Relaxed structures from a DFT study of an adlayer of CH3O on Ru(0001)

They can include metastable forms and reference structures, such as a clean host or a free molecule. Learned potentials proposed many of the starting structures, and made any amorphous part.

A slab (C6H18O6Ru64), relaxed in rev-vdW-DF2 with the first 32 atoms held:
94
Lattice="10.8425 0 0 -5.4212 9.3898 0 0 0 25" pbc="T T F"
Ru 0 1.565 6
Ru 2.711 1.565 6
Ru 5.421 1.565 6
Ru 8.132 1.565 6
Ru -1.355 3.912 6
Ru 1.355 3.912 6
Ru 4.066 3.912 6
Ru 6.777 3.912 6
Ru -2.711 6.26 6
Ru 0 6.26 6
Ru 2.711 6.26 6
Ru 5.421 6.26 6
Ru -4.066 8.607 6
Ru -1.355 8.607 6
Ru 1.355 8.607 6
Ru 4.066 8.607 6
Ru 1.355 0.783 8.138
Ru 4.066 0.783 8.138
Ru 6.777 0.783 8.138
Ru 9.487 0.783 8.138
Ru 0 3.13 8.138
Ru 2.711 3.13 8.138
Ru 5.421 3.13 8.138
Ru 8.132 3.13 8.138
Ru -1.355 5.477 8.138
Ru 1.355 5.477 8.138
Ru 4.066 5.477 8.138
Ru 6.777 5.477 8.138
Ru -2.711 7.825 8.138
Ru 0 7.825 8.138
Ru 2.711 7.825 8.138
Ru 5.421 7.825 8.138
Ru 8.14 1.564 10.239
Ru 2.716 6.272 10.247
Ru 5.417 1.549 10.27
Ru 0.003 1.554 10.303
Ru 2.716 1.561 10.282
Ru -1.349 3.905 10.282
Ru 1.363 3.899 10.278
Ru 4.065 3.91 10.267
Ru 6.79 3.923 10.258
Ru -2.704 6.251 10.265
Ru 0.003 6.25 10.282
Ru 5.433 6.254 10.274
Ru -4.06 8.607 10.266
Ru -1.346 8.606 10.282
Ru 1.369 8.605 10.279
Ru 4.062 8.608 10.274
Ru 4.102 0.76 12.338
Ru 6.768 0.815 12.313
Ru 8.112 3.135 12.321
Ru 5.46 3.161 12.3
Ru -1.381 5.498 12.323
Ru 1.386 5.47 12.306
Ru 4.057 5.458 12.31
Ru 6.782 5.479 12.319
Ru -2.693 7.757 12.322
Ru -0.029 7.822 12.33
Ru 5.45 7.83 12.316
Ru 1.356 0.731 12.4
Ru 9.477 0.769 12.409
Ru -0.012 3.178 12.399
Ru 2.747 3.182 12.401
Ru 2.657 7.815 12.389
O 2.796 1.518 13.799
O 8.053 1.632 13.846
O 2.792 4.793 13.895
O 5.398 9.267 13.874
O 0.014 3.116 14.391
H 0.413 7.39 14.386
O 2.482 7.846 14.391
H -1.399 4.577 14.909
H 0.306 5.094 15.018
C 1.22 7.956 14.963
H 0.861 9.002 15.043
C 2.83 1.47 15.227
C -0.37 4.228 15.16
C 8.027 1.732 15.271
C 3.092 4.869 15.288
C 5.34 9.106 15.291
H 2.84 0.417 15.547
H 4.067 4.39 15.477
H 4.41 8.572 15.538
H 1.939 1.986 15.615
H 3.748 1.967 15.577
H 7.121 2.287 15.566
H 8.924 2.268 15.605
H 3.144 5.932 15.569
H -4.633 8.512 15.617
H 8.012 0.723 15.705
H -0.064 0.71 15.765
H 2.306 4.357 15.865
H 1.208 7.494 15.975
H -0.357 3.954 16.236

A slab (C6H18O6Ru64), relaxed in rev-vdW-DF2 with the first 32 atoms held:
94
Lattice="10.8425 0 0 -5.4212 9.3898 0 0 0 25" pbc="T T F"
Ru 0 1.565 6
Ru 2.711 1.565 6
Ru 5.421 1.565 6
Ru 8.132 1.565 6
Ru -1.355 3.912 6
Ru 1.355 3.912 6
Ru 4.066 3.912 6
Ru 6.777 3.912 6
Ru -2.711 6.26 6
Ru 0 6.26 6
Ru 2.711 6.26 6
Ru 5.421 6.26 6
Ru -4.066 8.607 6
Ru -1.355 8.607 6
Ru 1.355 8.607 6
Ru 4.066 8.607 6
Ru 1.355 0.783 8.138
Ru 4.066 0.783 8.138
Ru 6.777 0.783 8.138
Ru 9.487 0.783 8.138
Ru 0 3.13 8.138
Ru 2.711 3.13 8.138
Ru 5.421 3.13 8.138
Ru 8.132 3.13 8.138
Ru -1.355 5.477 8.138
Ru 1.355 5.477 8.138
Ru 4.066 5.477 8.138
Ru 6.777 5.477 8.138
Ru -2.711 7.825 8.138
Ru 0 7.825 8.138
Ru 2.711 7.825 8.138
Ru 5.421 7.825 8.138
Ru -1.349 3.909 10.228
Ru -1.348 8.614 10.234
Ru 0.006 1.581 10.258
Ru 2.725 1.563 10.3
Ru 5.42 1.564 10.273
Ru 8.12 1.56 10.277
Ru 1.349 3.898 10.26
Ru 4.072 3.918 10.272
Ru 6.779 3.908 10.284
Ru -2.714 6.256 10.283
Ru 0.006 6.273 10.29
Ru 2.724 6.261 10.279
Ru 5.417 6.258 10.286
Ru -4.068 8.597 10.274
Ru 1.364 8.598 10.286
Ru 4.066 8.597 10.275
Ru 1.314 0.792 12.316
Ru 4.082 0.772 12.342
Ru 6.793 0.817 12.321
Ru 9.511 0.768 12.311
Ru 5.448 3.067 12.327
Ru 8.122 3.142 12.344
Ru -0.045 3.152 12.327
Ru 2.705 3.157 12.327
Ru -1.368 5.436 12.318
Ru 1.379 5.445 12.312
Ru 6.782 5.469 12.326
Ru -2.655 7.844 12.319
Ru -0.03 7.85 12.331
Ru 4.041 5.427 12.413
Ru 2.681 7.849 12.399
Ru 5.436 7.871 12.39
O 5.5 6.223 13.817
O -0.014 0.132 13.899
O -1.39 3.934 13.885
O 2.609 4.632 13.898
O -1.417 8.656 13.894
O 2.838 7.771 14.387
H 1.509 9.263 15.005
H 0.905 7.582 15.143
C 5.548 6.213 15.243
C 1.814 8.213 15.229
C -0.107 0.288 15.307
C -1.529 4.066 15.296
C 2.55 4.518 15.313
C -1.596 8.769 15.301
H -2.451 4.627 15.52
H -2.525 9.325 15.505
H -0.004 1.357 15.561
H 1.643 3.957 15.592
H 5.566 5.168 15.594
H 4.659 6.735 15.627
H 6.467 6.725 15.572
H 4.339 9.3 15.649
H 3.434 3.968 15.676
H -0.661 4.612 15.703
H -1.657 7.762 15.748
H -0.747 9.318 15.74
H -1.594 3.067 15.757
H 2.522 5.524 15.759
H -4.721 9.114 15.803
H 2.162 8.177 16.284

A slab (C6H18O6Ru64), relaxed in rev-vdW-DF2 with the first 32 atoms held:
94
Lattice="10.8425 0 0 -5.4212 9.3898 0 0 0 25" pbc="T T F"
Ru 0 1.565 6
Ru 2.711 1.565 6
Ru 5.421 1.565 6
Ru 8.132 1.565 6
Ru -1.355 3.912 6
Ru 1.355 3.912 6
Ru 4.066 3.912 6
Ru 6.777 3.912 6
Ru -2.711 6.26 6
Ru 0 6.26 6
Ru 2.711 6.26 6
Ru 5.421 6.26 6
Ru -4.066 8.607 6
Ru -1.355 8.607 6
Ru 1.355 8.607 6
Ru 4.066 8.607 6
Ru 1.355 0.783 8.138
Ru 4.066 0.783 8.138
Ru 6.777 0.783 8.138
Ru 9.487 0.783 8.138
Ru 0 3.13 8.138
Ru 2.711 3.13 8.138
Ru 5.421 3.13 8.138
Ru 8.132 3.13 8.138
Ru -1.355 5.477 8.138
Ru 1.355 5.477 8.138
Ru 4.066 5.477 8.138
Ru 6.777 5.477 8.138
Ru -2.711 7.825 8.138
Ru 0 7.825 8.138
Ru 2.711 7.825 8.138
Ru 5.421 7.825 8.138
Ru 4.071 3.908 10.245
Ru 1.36 8.605 10.244
Ru 0.005 1.558 10.279
Ru 2.719 1.563 10.287
Ru 5.436 1.568 10.302
Ru 8.138 1.556 10.264
Ru -1.341 3.915 10.276
Ru 1.366 3.893 10.258
Ru 6.772 3.92 10.28
Ru -2.707 6.258 10.252
Ru -0.011 6.256 10.274
Ru 2.73 6.273 10.294
Ru 5.421 6.252 10.274
Ru -4.052 8.616 10.269
Ru -1.357 8.611 10.291
Ru 4.068 8.606 10.272
Ru 1.327 0.766 12.324
Ru 9.548 0.775 12.327
Ru 0.008 3.135 12.328
Ru 2.72 3.137 12.322
Ru 8.115 3.082 12.314
Ru 1.337 5.443 12.304
Ru 4.075 5.47 12.332
Ru 6.8 5.527 12.333
Ru -2.721 7.811 12.322
Ru 0.031 7.84 12.307
Ru 2.721 7.841 12.342
Ru 5.387 7.846 12.312
Ru 4.023 0.763 12.406
Ru 6.824 0.759 12.404
Ru 5.421 3.173 12.401
Ru -1.355 5.465 12.39
O 6.863 2.373 13.876
O 3.987 3.998 13.879
O 0.063 4.612 13.907
O -2.793 6.339 13.895
O 1.342 8.465 13.872
O 4.124 0.801 14.402
H -3.123 9.32 14.954
H 2.367 1.702 15.097
C 2.974 0.776 15.204
C 6.939 2.331 15.293
C 4.018 4.181 15.291
C 0.003 4.387 15.306
C -2.881 6.447 15.31
C 1.292 8.304 15.287
H 1.306 7.227 15.524
H 7.87 1.822 15.595
H -0.917 3.831 15.554
H 0.873 3.787 15.625
H 3.11 4.723 15.604
H 4.903 4.781 15.562
H -3.823 6.951 15.583
H 6.064 1.787 15.68
H 6.944 3.36 15.69
H -2.029 7.039 15.686
H 0.365 8.766 15.662
H 2.173 8.783 15.743
H 4.062 3.201 15.789
H 0.004 5.35 15.845
H -2.856 5.441 15.762
H 3.272 0.677 16.27

A slab (C6H18O6Ru64), relaxed in rev-vdW-DF2 with the first 32 atoms held:
94
Lattice="10.8425 0 0 -5.4212 9.3898 0 0 0 25" pbc="T T F"
Ru 0 1.565 6
Ru 2.711 1.565 6
Ru 5.421 1.565 6
Ru 8.132 1.565 6
Ru -1.355 3.912 6
Ru 1.355 3.912 6
Ru 4.066 3.912 6
Ru 6.777 3.912 6
Ru -2.711 6.26 6
Ru 0 6.26 6
Ru 2.711 6.26 6
Ru 5.421 6.26 6
Ru -4.066 8.607 6
Ru -1.355 8.607 6
Ru 1.355 8.607 6
Ru 4.066 8.607 6
Ru 1.355 0.783 8.138
Ru 4.066 0.783 8.138
Ru 6.777 0.783 8.138
Ru 9.487 0.783 8.138
Ru 0 3.13 8.138
Ru 2.711 3.13 8.138
Ru 5.421 3.13 8.138
Ru 8.132 3.13 8.138
Ru -1.355 5.477 8.138
Ru 1.355 5.477 8.138
Ru 4.066 5.477 8.138
Ru 6.777 5.477 8.138
Ru -2.711 7.825 8.138
Ru 0 7.825 8.138
Ru 2.711 7.825 8.138
Ru 5.421 7.825 8.138
Ru 0.009 6.258 10.245
Ru 0.007 1.58 10.256
Ru 2.721 1.56 10.278
Ru 5.426 1.554 10.27
Ru 8.131 1.56 10.281
Ru -1.343 3.901 10.284
Ru 1.343 3.901 10.251
Ru 4.068 3.915 10.269
Ru 6.788 3.91 10.281
Ru -2.72 6.246 10.264
Ru 2.721 6.267 10.279
Ru 5.427 6.257 10.28
Ru -4.065 8.606 10.284
Ru -1.347 8.621 10.252
Ru 1.372 8.605 10.282
Ru 4.069 8.591 10.284
Ru 1.344 0.769 12.323
Ru 4.073 0.822 12.318
Ru 6.759 0.808 12.32
Ru 9.513 0.774 12.314
Ru 2.723 3.143 12.326
Ru 5.439 3.062 12.324
Ru 8.098 3.127 12.33
Ru 1.377 5.445 12.304
Ru 6.79 5.442 12.334
Ru -1.36 5.519 12.309
Ru -2.636 7.832 12.324
Ru -0.034 7.811 12.306
Ru -0.049 3.137 12.393
Ru 4.034 5.434 12.405
Ru 2.672 7.859 12.404
Ru 5.447 7.873 12.404
O 5.495 6.204 13.804
O 0.06 0.093 13.891
O 2.603 4.643 13.872
O -1.32 7.073 13.896
O -0.164 3.147 14.384
O 2.669 7.761 14.39
H 8.59 2.858 14.503
H 1.153 9.105 14.924
C -1.377 3.342 15.04
H 8.236 0.328 15.122
H -1.635 4.413 15.153
C 5.501 6.15 15.232
C 2.188 8.805 15.197
C 0.308 0.161 15.294
C 2.468 4.622 15.295
C -1.194 7.186 15.308
H 1.528 4.102 15.535
H 5.515 5.095 15.547
H -4.161 9.043 15.52
H 0.382 1.222 15.577
H -0.245 6.725 15.63
H 4.598 6.655 15.605
H 6.405 6.657 15.604
H -1.201 8.251 15.594
H 3.321 4.077 15.73
H 2.446 5.662 15.656
H -2.035 6.667 15.798
H 4.906 9.063 15.838
H -1.35 2.87 16.046
H 2.182 8.473 16.256

A slab (C7H21O7Ru64), relaxed in rev-vdW-DF2 with the first 32 atoms held:
99
Lattice="10.8425 0 0 -5.4212 9.3898 0 0 0 25" pbc="T T F"
Ru 0 1.565 6
Ru 2.711 1.565 6
Ru 5.421 1.565 6
Ru 8.132 1.565 6
Ru -1.355 3.912 6
Ru 1.355 3.912 6
Ru 4.066 3.912 6
Ru 6.777 3.912 6
Ru -2.711 6.26 6
Ru 0 6.26 6
Ru 2.711 6.26 6
Ru 5.421 6.26 6
Ru -4.066 8.607 6
Ru -1.355 8.607 6
Ru 1.355 8.607 6
Ru 4.066 8.607 6
Ru 1.355 0.783 8.138
Ru 4.066 0.783 8.138
Ru 6.777 0.783 8.138
Ru 9.487 0.783 8.138
Ru 0 3.13 8.138
Ru 2.711 3.13 8.138
Ru 5.421 3.13 8.138
Ru 8.132 3.13 8.138
Ru -1.355 5.477 8.138
Ru 1.355 5.477 8.138
Ru 4.066 5.477 8.138
Ru 6.777 5.477 8.138
Ru -2.711 7.825 8.138
Ru 0 7.825 8.138
Ru 2.711 7.825 8.138
Ru 5.421 7.825 8.138
Ru 0.007 6.255 10.24
Ru 0.013 1.572 10.276
Ru 2.716 1.563 10.272
Ru 5.429 1.552 10.27
Ru 8.131 1.564 10.271
Ru -1.345 3.901 10.281
Ru 1.352 3.901 10.267
Ru 4.052 3.921 10.284
Ru 6.792 3.911 10.273
Ru -2.719 6.241 10.259
Ru 2.718 6.269 10.269
Ru 5.427 6.254 10.273
Ru -4.079 8.614 10.306
Ru -1.344 8.623 10.257
Ru 1.372 8.604 10.278
Ru 4.066 8.592 10.277
Ru 4.1 0.794 12.322
Ru 6.768 0.817 12.312
Ru 9.499 0.773 12.306
Ru 5.482 3.093 12.312
Ru 8.101 3.111 12.32
Ru 6.784 5.442 12.322
Ru -1.349 5.515 12.308
Ru 1.384 5.459 12.295
Ru -2.645 7.789 12.309
Ru -0.031 7.803 12.303
Ru 1.345 0.773 12.395
Ru -0.06 3.147 12.399
Ru 2.714 3.141 12.398
Ru 4.057 5.468 12.399
Ru 5.423 7.834 12.395
Ru 2.665 7.866 12.401
O 2.828 1.526 13.842
O 5.517 6.172 13.844
O 10.775 0.035 13.877
O 2.586 4.764 13.889
O -1.318 7.048 13.902
O -0.08 3.109 14.397
O 2.655 7.845 14.398
H 8.718 2.738 14.705
H 0.954 8.966 14.888
H 7.925 0.442 15.049
C -1.261 3.326 15.116
H -1.572 4.388 15.107
C 2.023 8.836 15.165
C 2.963 1.591 15.258
C 2.362 4.891 15.293
C 5.548 6.017 15.259
C -1.189 7.066 15.316
C -5.418 9.387 15.295
H 3.896 2.123 15.505
H 1.413 4.386 15.534
H 5.558 4.941 15.502
H 2.315 5.965 15.532
H -0.268 6.537 15.612
H -4.491 8.877 15.603
H 3.014 0.567 15.663
H 0.005 1.029 15.677
H 2.096 2.118 15.682
H 4.662 6.5 15.696
H 6.465 6.485 15.654
H -1.133 8.109 15.672
H 4.556 8.834 15.682
H 3.19 4.418 15.845
H -2.058 6.568 15.778
H -1.123 3.009 16.172
H 2.069 8.555 16.239

A slab (C7H21O7Ru64), relaxed in rev-vdW-DF2 with the first 32 atoms held:
99
Lattice="10.8425 0 0 -5.4212 9.3898 0 0 0 25" pbc="T T F"
Ru 0 1.565 6
Ru 2.711 1.565 6
Ru 5.421 1.565 6
Ru 8.132 1.565 6
Ru -1.355 3.912 6
Ru 1.355 3.912 6
Ru 4.066 3.912 6
Ru 6.777 3.912 6
Ru -2.711 6.26 6
Ru 0 6.26 6
Ru 2.711 6.26 6
Ru 5.421 6.26 6
Ru -4.066 8.607 6
Ru -1.355 8.607 6
Ru 1.355 8.607 6
Ru 4.066 8.607 6
Ru 1.355 0.783 8.138
Ru 4.066 0.783 8.138
Ru 6.777 0.783 8.138
Ru 9.487 0.783 8.138
Ru 0 3.13 8.138
Ru 2.711 3.13 8.138
Ru 5.421 3.13 8.138
Ru 8.132 3.13 8.138
Ru -1.355 5.477 8.138
Ru 1.355 5.477 8.138
Ru 4.066 5.477 8.138
Ru 6.777 5.477 8.138
Ru -2.711 7.825 8.138
Ru 0 7.825 8.138
Ru 2.711 7.825 8.138
Ru 5.421 7.825 8.138
Ru 1.362 8.605 10.246
Ru 0.001 1.569 10.265
Ru 2.721 1.566 10.311
Ru 5.434 1.566 10.3
Ru 8.137 1.562 10.278
Ru -1.343 3.91 10.272
Ru 1.368 3.893 10.258
Ru 4.069 3.912 10.252
Ru 6.775 3.92 10.283
Ru -2.706 6.259 10.258
Ru -0.006 6.256 10.267
Ru 2.731 6.271 10.292
Ru 5.417 6.252 10.294
Ru -4.048 8.611 10.261
Ru -1.358 8.614 10.291
Ru 4.059 8.6 10.262
Ru 1.325 0.772 12.326
Ru 9.545 0.771 12.326
Ru 2.724 3.147 12.325
Ru 8.119 3.099 12.321
Ru 0.014 3.176 12.322
Ru 1.339 5.441 12.307
Ru 4.066 5.466 12.335
Ru 6.806 5.523 12.332
Ru -2.706 7.805 12.324
Ru 0.034 7.843 12.303
Ru 2.685 7.827 12.338
Ru 5.397 7.861 12.321
Ru 4.049 0.764 12.399
Ru 6.81 0.766 12.371
Ru 5.428 3.169 12.402
Ru -1.371 5.47 12.357
O 6.875 2.363 13.881
O 3.996 3.992 13.881
O 0.116 4.574 13.941
O -2.766 6.301 13.901
O 1.331 8.426 13.902
O 5.36 9.378 13.909
O 4.218 0.862 14.391
H 2.325 1.367 15.117
H -2.741 9.011 15.064
C 3.136 0.616 15.241
C 6.949 2.253 15.294
C 4.042 4.138 15.295
C 0.183 4.207 15.308
C -2.768 6.244 15.319
C 1.196 8.162 15.292
C 5.143 9.339 15.31
H 1.058 3.559 15.49
H 1.244 7.073 15.466
H 4.238 8.748 15.528
H 6.072 1.689 15.65
H 7.879 1.728 15.572
H -0.73 3.652 15.59
H 3.162 4.712 15.63
H 4.956 4.689 15.575
H -2.701 5.193 15.647
H 0.229 8.562 15.638
H -0.404 0.975 15.698
H 6.955 3.26 15.745
H -3.701 6.687 15.71
H -1.904 6.803 15.716
H 4.048 3.143 15.766
H 2.014 8.651 15.849
H -4.836 8.869 15.811
H 0.262 5.11 15.94
H 3.482 0.655 16.298

A slab (C7H21O7Ru64), relaxed in rev-vdW-DF2 with the first 32 atoms held:
99
Lattice="10.8425 0 0 -5.4212 9.3898 0 0 0 25" pbc="T T F"
Ru 0 1.565 6
Ru 2.711 1.565 6
Ru 5.421 1.565 6
Ru 8.132 1.565 6
Ru -1.355 3.912 6
Ru 1.355 3.912 6
Ru 4.066 3.912 6
Ru 6.777 3.912 6
Ru -2.711 6.26 6
Ru 0 6.26 6
Ru 2.711 6.26 6
Ru 5.421 6.26 6
Ru -4.066 8.607 6
Ru -1.355 8.607 6
Ru 1.355 8.607 6
Ru 4.066 8.607 6
Ru 1.355 0.783 8.138
Ru 4.066 0.783 8.138
Ru 6.777 0.783 8.138
Ru 9.487 0.783 8.138
Ru 0 3.13 8.138
Ru 2.711 3.13 8.138
Ru 5.421 3.13 8.138
Ru 8.132 3.13 8.138
Ru -1.355 5.477 8.138
Ru 1.355 5.477 8.138
Ru 4.066 5.477 8.138
Ru 6.777 5.477 8.138
Ru -2.711 7.825 8.138
Ru 0 7.825 8.138
Ru 2.711 7.825 8.138
Ru 5.421 7.825 8.138
Ru 8.136 1.565 10.244
Ru 2.715 6.271 10.249
Ru 5.424 1.545 10.268
Ru 0.007 1.555 10.304
Ru 2.716 1.563 10.278
Ru -1.348 3.901 10.305
Ru 1.363 3.902 10.28
Ru 4.065 3.91 10.262
Ru 6.796 3.923 10.259
Ru -2.714 6.246 10.25
Ru 0.01 6.249 10.273
Ru 5.435 6.254 10.271
Ru -4.066 8.607 10.276
Ru -1.346 8.616 10.262
Ru 1.367 8.605 10.305
Ru 4.062 8.606 10.278
Ru 4.1 0.784 12.332
Ru 6.768 0.811 12.323
Ru 8.109 3.128 12.329
Ru 5.463 3.158 12.295
Ru 6.75 5.449 12.316
Ru -1.376 5.509 12.329
Ru 1.396 5.473 12.316
Ru 4.06 5.453 12.305
Ru -2.676 7.756 12.316
Ru -0.039 7.822 12.324
Ru 5.443 7.821 12.319
Ru 1.359 0.737 12.391
Ru 9.486 0.766 12.41
Ru 0.003 3.156 12.393
Ru 2.75 3.174 12.392
Ru 2.688 7.805 12.39
O 2.805 1.532 13.814
O 8.042 1.621 13.848
O 2.818 4.791 13.909
O -1.451 7.04 13.921
O 5.422 9.273 13.869
O 0.055 2.968 14.378
O 2.739 7.898 14.383
H 0.835 8.529 14.97
H -1.368 4.306 15.113
H 0.305 4.924 15.06
H 1.118 6.768 15.054
C 2.841 1.583 15.239
C -0.303 4.014 15.235
C 1.603 7.755 15.188
C 7.958 1.689 15.272
C 3.227 4.886 15.273
C -1.737 7.089 15.312
C 5.399 9.18 15.291
H 4.14 4.285 15.421
H 7.06 2.269 15.542
H 3.449 5.939 15.5
H -2.724 6.634 15.505
H 2.736 0.565 15.64
H 3.808 2.004 15.558
H 2.006 2.208 15.588
H -4.566 8.601 15.623
H 4.476 8.657 15.581
H 7.889 0.672 15.679
H 0.007 0.806 15.714
H 8.857 2.184 15.662
H -1.74 8.137 15.651
H 2.425 4.516 15.932
H -0.968 6.541 15.879
H -0.15 3.696 16.29
H 1.895 7.847 16.256

A slab (C7H21O7Ru64), relaxed in rev-vdW-DF2 with the first 32 atoms held:
99
Lattice="10.8425 0 0 -5.4212 9.3898 0 0 0 25" pbc="T T F"
Ru 0 1.565 6
Ru 2.711 1.565 6
Ru 5.421 1.565 6
Ru 8.132 1.565 6
Ru -1.355 3.912 6
Ru 1.355 3.912 6
Ru 4.066 3.912 6
Ru 6.777 3.912 6
Ru -2.711 6.26 6
Ru 0 6.26 6
Ru 2.711 6.26 6
Ru 5.421 6.26 6
Ru -4.066 8.607 6
Ru -1.355 8.607 6
Ru 1.355 8.607 6
Ru 4.066 8.607 6
Ru 1.355 0.783 8.138
Ru 4.066 0.783 8.138
Ru 6.777 0.783 8.138
Ru 9.487 0.783 8.138
Ru 0 3.13 8.138
Ru 2.711 3.13 8.138
Ru 5.421 3.13 8.138
Ru 8.132 3.13 8.138
Ru -1.355 5.477 8.138
Ru 1.355 5.477 8.138
Ru 4.066 5.477 8.138
Ru 6.777 5.477 8.138
Ru -2.711 7.825 8.138
Ru 0 7.825 8.138
Ru 2.711 7.825 8.138
Ru 5.421 7.825 8.138
Ru 4.067 3.903 10.248
Ru 0.007 1.557 10.271
Ru 2.712 1.562 10.283
Ru 5.434 1.566 10.296
Ru 8.137 1.55 10.271
Ru -1.342 3.916 10.275
Ru 1.365 3.894 10.257
Ru 6.77 3.916 10.275
Ru -2.705 6.256 10.251
Ru -0.007 6.259 10.274
Ru 2.723 6.287 10.304
Ru 5.425 6.255 10.261
Ru -4.048 8.615 10.272
Ru -1.355 8.606 10.285
Ru 1.364 8.597 10.268
Ru 4.057 8.608 10.268
Ru 1.325 0.785 12.318
Ru 9.54 0.825 12.314
Ru 0.011 3.135 12.331
Ru 2.715 3.126 12.319
Ru 8.112 3.091 12.313
Ru 1.33 5.43 12.308
Ru 4.076 5.416 12.291
Ru 6.803 5.513 12.319
Ru -2.715 7.801 12.318
Ru 0.019 7.83 12.305
Ru 5.362 7.842 12.323
Ru 4.015 0.757 12.396
Ru 6.803 0.777 12.383
Ru 5.424 3.151 12.393
Ru -1.361 5.471 12.38
Ru 2.769 7.834 12.484
O 6.843 2.393 13.885
O 3.96 3.994 13.889
O 0.058 4.595 13.916
O -2.822 6.316 13.898
O 1.232 8.486 13.884
O 4.266 7.597 14.109
O 4.104 0.828 14.393
H 9.42 0.159 14.86
H 2.255 1.596 15.008
H -3.04 9.208 15.022
C 2.958 0.752 15.195
C 4.379 8.545 15.159
C 6.828 2.352 15.302
C -0.002 4.323 15.306
C 3.915 4.263 15.284
C -2.943 6.352 15.313
C 1.018 8.251 15.275
H 5.438 8.67 15.445
H -0.925 3.76 15.534
H 3.009 4.85 15.514
H 1.206 7.186 15.493
H -0.021 8.524 15.514
H 5.935 1.796 15.631
H 0.866 3.713 15.609
H 4.799 4.857 15.571
H -3.918 6.788 15.592
H 7.744 1.854 15.665
H 6.795 3.379 15.703
H -2.874 5.328 15.717
H -2.132 6.966 15.74
H 3.901 3.315 15.844
H -0.003 5.268 15.878
H 1.703 8.872 15.871
H 3.807 8.191 16.036
H 3.255 0.781 16.266

A slab (C8H24O8Ru64), relaxed in rev-vdW-DF2 with the first 32 atoms held:
104
Lattice="10.8425 0 0 -5.4212 9.3898 0 0 0 25" pbc="T T F"
Ru 0 1.565 6
Ru 2.711 1.565 6
Ru 5.421 1.565 6
Ru 8.132 1.565 6
Ru -1.355 3.912 6
Ru 1.355 3.912 6
Ru 4.066 3.912 6
Ru 6.777 3.912 6
Ru -2.711 6.26 6
Ru 0 6.26 6
Ru 2.711 6.26 6
Ru 5.421 6.26 6
Ru -4.066 8.607 6
Ru -1.355 8.607 6
Ru 1.355 8.607 6
Ru 4.066 8.607 6
Ru 1.355 0.783 8.138
Ru 4.066 0.783 8.138
Ru 6.777 0.783 8.138
Ru 9.487 0.783 8.138
Ru 0 3.13 8.138
Ru 2.711 3.13 8.138
Ru 5.421 3.13 8.138
Ru 8.132 3.13 8.138
Ru -1.355 5.477 8.138
Ru 1.355 5.477 8.138
Ru 4.066 5.477 8.138
Ru 6.777 5.477 8.138
Ru -2.711 7.825 8.138
Ru 0 7.825 8.138
Ru 2.711 7.825 8.138
Ru 5.421 7.825 8.138
Ru 1.358 3.901 10.248
Ru -0.003 1.558 10.277
Ru 2.708 1.557 10.269
Ru 5.432 1.568 10.29
Ru 8.142 1.556 10.273
Ru -1.343 3.904 10.255
Ru 4.069 3.908 10.263
Ru 6.772 3.926 10.274
Ru -2.716 6.259 10.264
Ru 0.001 6.271 10.263
Ru 2.724 6.274 10.298
Ru 5.427 6.251 10.273
Ru -4.056 8.613 10.265
Ru -1.348 8.6 10.275
Ru 1.355 8.605 10.271
Ru 4.059 8.614 10.279
Ru 1.357 0.767 12.301
Ru 2.701 3.11 12.277
Ru 8.117 3.133 12.296
Ru 0.046 3.172 12.333
Ru 1.291 5.408 12.338
Ru -1.37 5.498 12.277
Ru -2.703 7.829 12.306
Ru -0.041 7.793 12.319
Ru 5.421 7.837 12.31
Ru 4.008 0.744 12.396
Ru 6.778 0.824 12.388
Ru 9.542 0.81 12.401
Ru 5.472 3.112 12.412
Ru 4.053 5.509 12.389
Ru 6.818 5.529 12.396
Ru 2.741 7.795 12.413
O 3.998 3.874 13.772
O 1.276 8.572 13.774
O 6.88 2.416 13.876
O 4.131 7.08 13.887
O 0.736 4.253 14.086
O 4.13 0.841 14.391
O 9.423 0.84 14.39
O 6.813 5.486 14.396
H -1.046 5.26 14.613
H -2.495 6.877 14.734
H -3.124 9.29 14.739
H 0.384 1.779 14.909
C -0.187 4.708 15.062
C 3.944 3.814 15.201
C -3.425 6.466 15.192
C 1.184 8.615 15.203
C 3.149 0.367 15.272
C -0.324 0.996 15.252
C 6.996 2.525 15.296
C 4.014 7.048 15.304
H 0.255 0.056 15.357
H -4.092 7.332 15.373
H 4.059 2.763 15.49
H 7.016 3.595 15.549
H 2.96 4.193 15.519
H 0.29 9.198 15.454
H 7.935 2.032 15.589
H -0.6 3.851 15.622
H 4.761 4.418 15.616
H 3.089 6.522 15.586
H 1.09 7.585 15.58
H 2.088 9.095 15.601
H 4.877 6.515 15.723
H 3.985 8.079 15.682
H 6.136 2.027 15.767
H 0.32 5.396 15.766
H 2.737 1.19 15.893
H -1.851 8.99 15.957
H -3.149 6.031 16.177
H -0.69 1.281 16.262
